Relaxed structures from a DFT study of one Al atom on free-standing monolayer h-BN with a four-atom hole (one N and its three neighbours) whose 6 rim atoms are replaced by O

They can include metastable forms and reference structures, such as a clean host or a free molecule. Learned potentials proposed many of the starting structures, and made any amorphous part.

A slab (AlB33N29O6, net moment 1 μB), relaxed in r2SCAN+rVV10:
69
Lattice="14.9964 0 0 -7.4982 12.9873 0 0 0 14" pbc="T T F"
O -1.203 2.245 5.844
B 3.711 0.659 5.93
B 6.24 0.71 5.938
B 8.75 0.71 5.94
B 11.279 0.659 5.94
N 3.681 2.117 5.913
N 11.309 2.116 5.917
O 1.197 2.244 5.852
N 6.23 2.152 5.929
N 8.76 2.152 5.931
B -0.004 2.926 5.879
B 2.436 2.872 5.887
B 4.958 2.854 5.92
B 7.495 2.873 5.927
B 10.032 2.854 5.921
B 12.555 2.872 5.886
N -2.494 4.317 5.895
N 2.488 4.317 5.895
N 4.986 4.307 5.914
N 7.495 4.319 5.919
N 10.004 4.307 5.914
N -0.003 4.354 5.876
B 3.742 5.036 5.911
B 6.243 5.042 5.917
B 8.747 5.042 5.916
B 11.248 5.036 5.911
B -1.255 5.057 5.896
B 1.249 5.057 5.896
N -1.255 6.492 5.914
N 1.248 6.492 5.914
N 3.748 6.482 5.918
N 6.251 6.497 5.915
N 8.739 6.497 5.914
N 11.242 6.482 5.918
B -2.504 7.204 5.924
B -0.003 7.209 5.924
B 2.498 7.204 5.924
B 4.997 7.21 5.92
B 7.495 7.249 5.912
B 9.993 7.21 5.919
N -2.497 8.643 5.936
N -0.003 8.648 5.939
N 2.49 8.643 5.936
N 4.992 8.655 5.924
N 7.495 8.722 5.906
N 9.998 8.655 5.922
B -3.741 9.36 5.934
B -1.25 9.367 5.944
B 1.243 9.367 5.944
B 3.734 9.36 5.935
B 6.218 9.426 5.912
B 8.772 9.426 5.908
O -6.147 10.808 5.892
N -3.725 10.797 5.941
N -1.245 10.81 5.95
N 3.719 10.797 5.944
O 6.14 10.807 5.902
B -4.969 11.511 5.928
B -2.489 11.527 5.946
B -0.003 11.535 5.95
B 2.482 11.527 5.949
B 4.963 11.51 5.938
O -4.948 12.89 5.939
N -2.508 12.97 5.939
N -0.003 12.979 5.944
N 2.502 12.97 5.944
N 1.239 10.81 5.951
O 4.943 12.889 5.957
Al 0.035 0.696 8.156

A slab (AlB33N29O6, net moment 1 μB), relaxed in r2SCAN+rVV10:
69
Lattice="14.9964 0 0 -7.4982 12.9873 0 0 0 14" pbc="T T F"
Al 13.708 0.726 5.933
O -1.19 2.245 7.833
O 4.96 12.894 7.839
B 11.277 0.676 7.876
O 1.21 2.253 7.949
B 0.023 2.929 7.918
B 12.55 2.884 7.879
N -2.485 4.322 7.929
B -1.246 5.062 7.941
B 2.491 11.535 7.939
B 4.973 11.502 7.926
N 2.513 12.977 7.925
B 3.72 0.662 8.017
B 6.249 0.716 7.977
B 8.758 0.718 7.951
N 3.693 2.122 8.004
N 11.312 2.127 7.955
N 6.24 2.158 7.989
N 8.767 2.158 7.971
B 2.449 2.877 7.981
B 4.968 2.859 7.997
B 7.504 2.879 7.983
B 10.038 2.863 7.973
N 2.499 4.324 7.986
N 4.996 4.313 7.999
N 7.504 4.325 7.994
N 10.012 4.315 7.974
N 0.006 4.355 7.957
B 3.753 5.042 7.994
B 6.253 5.047 7.998
B 8.756 5.049 7.985
B 11.255 5.043 7.954
B 1.261 5.062 7.974
N -3.744 6.488 7.964
N -1.244 6.496 7.952
N 1.258 6.496 7.976
N 3.758 6.488 7.994
N 6.261 6.503 8.001
N 8.749 6.504 7.992
B -2.494 7.21 7.956
B 0.007 7.214 7.962
B 2.508 7.21 7.982
B 5.008 7.215 7.996
B 10.003 7.217 7.981
B 7.506 7.254 8.001
N -2.486 8.648 7.959
N 2.501 8.648 7.976
N -4.988 8.661 7.992
N 0.008 8.653 7.959
N 5.003 8.661 7.99
N 7.506 8.727 8.009
B -3.73 9.367 7.976
B -1.24 9.373 7.956
B 1.254 9.373 7.961
B 3.744 9.364 7.977
B 6.231 9.427 7.988
B 8.784 9.434 8.02
N -3.716 10.803 7.984
N -1.235 10.815 7.958
N 1.25 10.816 7.951
N 3.729 10.803 7.96
O 6.152 10.811 7.96
B -4.96 11.521 8.034
B -2.48 11.534 7.974
B 0.006 11.542 7.953
N -2.497 12.976 7.989
N 0.007 12.985 7.96
O -6.137 10.813 8.067
O -4.935 12.895 8.066

A slab (AlB33N29O6, net moment 1 μB), relaxed in r2SCAN+rVV10:
69
Lattice="14.9964 0 0 -7.4982 12.9873 0 0 0 14" pbc="T T F"
N 0.003 4.375 6.441
N -1.249 6.507 6.435
N 1.254 6.507 6.435
B -2.498 7.217 6.445
B 0.003 7.223 6.429
B 2.504 7.217 6.446
N -2.488 8.654 6.434
N 0.003 8.661 6.422
N 2.494 8.654 6.435
B -3.73 9.368 6.447
B -1.243 9.38 6.428
B 1.248 9.38 6.429
B 3.736 9.368 6.45
N -3.709 10.804 6.437
N -1.237 10.822 6.434
N 1.242 10.822 6.435
N 3.714 10.804 6.44
B -2.476 11.54 6.448
B 0.003 11.549 6.446
N 7.501 0.005 6.467
B 3.727 0.674 6.503
B 6.248 0.724 6.483
B 8.753 0.724 6.484
B 11.275 0.674 6.506
N 3.689 2.131 6.512
N 11.313 2.131 6.513
N 6.237 2.165 6.502
N 8.765 2.166 6.502
O -1.197 2.277 6.518
O 1.203 2.277 6.517
B 2.446 2.892 6.506
B 4.966 2.868 6.508
B 7.501 2.887 6.507
B 10.036 2.868 6.508
B 12.555 2.892 6.507
B 0.003 2.952 6.487
N -2.49 4.335 6.475
N 2.496 4.335 6.475
N 4.993 4.32 6.502
N 7.501 4.332 6.511
N 10.009 4.321 6.502
B -1.252 5.075 6.45
B 1.257 5.074 6.45
B 3.75 5.051 6.483
B 6.25 5.054 6.506
B 8.752 5.054 6.506
B 11.252 5.051 6.483
N -3.748 6.495 6.466
N 3.754 6.495 6.467
N 6.257 6.51 6.501
N 8.745 6.51 6.501
B 5.003 7.22 6.482
B 9.999 7.22 6.481
B 7.501 7.259 6.506
N -4.99 8.665 6.472
N 4.996 8.665 6.474
N 7.501 8.734 6.51
B 6.221 9.429 6.503
B 8.781 9.429 6.501
O -6.126 10.814 6.508
O 6.132 10.814 6.512
B -4.941 11.515 6.48
B 2.481 11.54 6.45
B 4.947 11.515 6.484
O -4.926 12.892 6.509
O 4.932 12.892 6.514
N -2.497 12.983 6.473
N 2.503 12.983 6.475
Al 0.007 -0.001 7.578

A slab (AlB33N29O6, net moment 1 μB), relaxed in r2SCAN+rVV10:
69
Lattice="14.9964 0 0 -7.4982 12.9873 0 0 0 14" pbc="T T F"
O -6.138 10.813 5.941
O -4.936 12.895 5.942
B 3.719 0.662 5.982
B 6.249 0.715 6.013
B 8.758 0.718 6.028
N 3.693 2.122 5.991
N 11.312 2.126 6.021
N 6.24 2.157 6.001
N 8.767 2.158 6.008
O 1.21 2.254 6.033
B 2.449 2.877 6.01
B 4.968 2.859 5.997
B 7.504 2.879 6.003
B 10.038 2.862 6.006
N 2.499 4.324 6.009
N 4.996 4.313 5.997
N 7.504 4.325 5.996
N 10.013 4.314 6.009
N 0.006 4.355 6.03
B 3.753 5.042 6.004
B 6.253 5.047 5.997
B 8.756 5.048 6.003
B 11.255 5.043 6.031
B -1.246 5.062 6.046
B 1.261 5.062 6.019
N -3.744 6.487 6.027
N -1.244 6.496 6.039
N 1.258 6.496 6.021
N 3.758 6.488 6.006
N 6.261 6.503 5.997
N 8.749 6.503 6.001
B -2.495 7.21 6.037
B 0.007 7.214 6.034
B 2.508 7.209 6.016
B 5.008 7.215 6.003
B 10.003 7.216 6.013
B 7.506 7.254 5.997
N -2.486 8.648 6.037
N 2.5 8.648 6.02
N -4.988 8.661 6.008
N 0.007 8.653 6.037
N 5.002 8.66 6.008
N 7.506 8.727 5.99
B -3.731 9.367 6.023
B -1.24 9.373 6.04
B 1.253 9.373 6.032
B 3.744 9.363 6.017
B 6.231 9.427 6.009
B 8.784 9.434 5.982
N -3.716 10.803 6.017
N -1.235 10.815 6.036
N 1.25 10.816 6.037
N 3.729 10.803 6.027
O 6.151 10.811 6.031
B -4.96 11.521 5.972
B -2.48 11.533 6.023
B 0.006 11.541 6.035
B 2.491 11.534 6.043
N -2.497 12.976 6.007
N 0.007 12.985 6.025
N 2.512 12.977 6.05
B 11.276 0.675 6.096
O -1.19 2.244 6.141
B 0.023 2.929 6.062
B 12.551 2.883 6.099
N -2.485 4.322 6.053
B 4.972 11.502 6.06
O 4.959 12.894 6.139
Al 13.72 0.74 8.059
